Relaxed crystal structures

Ni3GeO5 (P21), relaxed in r2SCAN+U:
{"group": "P2_1", "cell": {"a": 4.779, "b": 6.552, "c": 6.456, "beta": 91.7}, "sites": [["Ni", "2a", 0.003, 0, 0.2358], ["Ni", "2a", 0.4455, 0.2547, 0.0221], ["Ni", "2a", 0.451, 0.2598, 0.4889], ["Ge", "2a", 0.1293, 0.9732, 0.742], ["O", "2a", 0.2259, 0.2546, 0.7498], ["O", "2a", 0.2335, 0.423, 0.252], ["O", "2a", 0.262, 0.987, 0.4739], ["O", "2a", 0.2734, 0.9768, 0.0159], ["O", "2a", 0.2833, 0.7077, 0.7389]]}

Ni3GeO5 (R-3m), relaxed in r2SCAN+U:
{"group": "R-3m", "cell": {"a": 5.865, "c": 71.463}, "sites": [["Ni", "3a", 0, 0, 0], ["Ni", "18h", 0.1692, 0.8308, 0.0327], ["Ni", "18h", 0.8334, 0.1666, 0.0668], ["Ni", "18h", 0.4978, 0.5022, 0.1008], ["Ni", "6c", 0, 0, 0.8002], ["Ni", "9d", 0.5, 0, 0.5], ["Ge", "6c", 0, 0, 0.3244], ["Ge", "6c", 0, 0, 0.4001], ["Ge", "6c", 0, 0, 0.4755], ["Ge", "6c", 0, 0, 0.1249], ["O", "6c", 0, 0, 0.3493], ["O", "18h", 0.8329, 0.1671, 0.0168], ["O", "6c", 0, 0, 0.0496], ["O", "18h", 0.4853, 0.5147, 0.0514], ["O", "6c", 0, 0, 0.7506], ["O", "18h", 0.1813, 0.8187, 0.0821], ["O", "6c", 0, 0, 0.4507], ["O", "18h", 0.8342, 0.1658, 0.1169], ["O", "6c", 0, 0, 0.1499], ["O", "18h", 0.4996, 0.5004, 0.1502]]}

Ni3GeO5 (C2/m), relaxed in r2SCAN+U:
{"group": "C2/m", "cell": {"a": 5.151, "b": 14.425, "c": 5.093, "beta": 109.33}, "sites": [["Ge", "4g", 0, 0.1008, 0], ["Ni", "2b", 0, 0.5, 0], ["Ni", "2c", 0, 0, 0.5], ["Ni", "4g", 0, 0.3033, 0], ["Ni", "4h", 0, 0.2041, 0.5], ["O", "4i", 0.2137, 0, 0.2124], ["O", "8j", 0.2223, 0.1979, 0.2298], ["O", "8j", 0.2214, 0.1007, 0.7735]]}

Ni3GeO5 (P-1), relaxed in r2SCAN+U:
{"group": "P-1", "cell": {"a": 7.721, "b": 5.876, "c": 8.258, "alpha": 90.61, "beta": 74.8, "gamma": 78.97}, "sites": [["Ni", "1b", 0, 0, 0.5], ["Ni", "1g", 0, 0.5, 0.5], ["Ni", "2i", 0.2016, 0.6954, 0.1885], ["Ni", "2i", 0.198, 0.201, 0.7129], ["Ni", "2i", 0.3965, 0.8951, 0.9048], ["Ni", "2i", 0.3898, 0.4016, 0.9054], ["Ni", "2i", 0.3997, 0.4018, 0.3959], ["Ge", "2i", 0.3916, 0.9029, 0.3953], ["Ge", "2i", 0.0021, 0.2458, 0.1333], ["O", "2i", 0.0003, -0.0027, 0.2511], ["O", "2i", -0.0003, 0.4974, 0.2572], ["O", "2i", 0.1978, 0.1965, 0.958], ["O", "2i", 0.1953, 0.7016, 0.9434], ["O", "2i", 0.211, 0.1787, 0.4637], ["O", "2i", 0.2105, 0.7155, 0.4341], ["O", "2i", 0.4102, 0.896, 0.1619], ["O", "2i", 0.4142, 0.4084, 0.1481], ["O", "2i", 0.4195, 0.9164, 0.6375], ["O", "2i", 0.4239, 0.3656, 0.6399]]}

Mg3GeO5 (R-3m), no spin, relaxed in r2SCAN+U:
{"group": "R-3m", "cell": {"a": 5.886, "c": 71.604}, "sites": [["Mg", "3a", 0, 0, 0], ["Mg", "18h", 0.1694, 0.8306, 0.0327], ["Mg", "18h", 0.8334, 0.1666, 0.0668], ["Mg", "18h", 0.4974, 0.5026, 0.1008], ["Mg", "6c", 0, 0, 0.8001], ["Mg", "9d", 0.5, 0, 0.5], ["Ge", "6c", 0, 0, 0.3244], ["Ge", "6c", 0, 0, 0.4001], ["Ge", "6c", 0, 0, 0.4756], ["Ge", "6c", 0, 0, 0.125], ["O", "6c", 0, 0, 0.3492], ["O", "18h", 0.8322, 0.1678, 0.0168], ["O", "6c", 0, 0, 0.0495], ["O", "18h", 0.4849, 0.5151, 0.0514], ["O", "6c", 0, 0, 0.7507], ["O", "18h", 0.1818, 0.8182, 0.0821], ["O", "6c", 0, 0, 0.4508], ["O", "18h", 0.835, 0.165, 0.1168], ["O", "6c", 0, 0, 0.15], ["O", "18h", 0.4996, 0.5004, 0.1501]]}

Mg3GeO5 (P-1), no spin, relaxed in r2SCAN+U:
{"group": "P-1", "cell": {"a": 7.742, "b": 5.892, "c": 8.291, "alpha": 90.6, "beta": 74.66, "gamma": 78.85}, "sites": [["Mg", "1b", 0, 0, 0.5], ["Mg", "1g", 0, 0.5, 0.5], ["Mg", "2i", 0.2015, 0.6927, 0.1881], ["Mg", "2i", 0.198, 0.1999, 0.7132], ["Mg", "2i", 0.3996, 0.8948, 0.9048], ["Mg", "2i", 0.3898, 0.403, 0.9068], ["Mg", "2i", 0.4019, 0.4015, 0.3938], ["Ge", "2i", 0.3902, 0.9036, 0.3937], ["Ge", "2i", 0.0023, 0.2458, 0.1319], ["O", "2i", 0.0001, -0.0015, 0.2492], ["O", "2i", -0.0022, 0.4974, 0.2557], ["O", "2i", 0.1978, 0.1979, 0.9565], ["O", "2i", 0.1957, 0.7015, 0.9433], ["O", "2i", 0.2082, 0.18, 0.4649], ["O", "2i", 0.2073, 0.7146, 0.434], ["O", "2i", 0.4101, 0.8937, 0.1607], ["O", "2i", 0.4143, 0.4082, 0.1461], ["O", "2i", 0.4207, 0.918, 0.64], ["O", "2i", 0.4255, 0.363, 0.6403]]}

Ni3GeO5 (P21/c), relaxed in r2SCAN+U:
{"group": "P2_1/c", "cell": {"a": 8.258, "b": 5.885, "c": 15.124, "beta": 105.62}, "sites": [["Ni", "4e", 0.0017, 0.1272, 0.2533], ["Ni", "4e", 0.104, 0.1231, 0.4497], ["Ni", "4e", 0.2129, 0.6214, 0.6508], ["Ni", "4e", 0.3114, 0.6217, 0.8506], ["Ni", "4e", 0.4043, 0.132, 0.0512], ["Ni", "4e", 0.4054, 0.6273, 0.0554], ["Ge", "4e", 0.1048, 0.6243, 0.4453], ["Ge", "4e", 0.3666, 0.122, 0.751], ["O", "4e", 0.0359, 0.1022, 0.8546], ["O", "4e", 0.0652, 0.6449, 0.8545], ["O", "4e", 0.138, 0.105, 0.0397], ["O", "4e", 0.1393, 0.655, 0.038], ["O", "4e", 0.2451, 0.6276, 0.2481], ["O", "4e", 0.2471, 0.128, 0.2516], ["O", "4e", 0.3382, 0.6261, 0.4549], ["O", "4e", 0.3513, 0.1117, 0.457], ["O", "4e", 0.4437, 0.1253, 0.6522], ["O", "4e", 0.4579, 0.6171, 0.651]]}
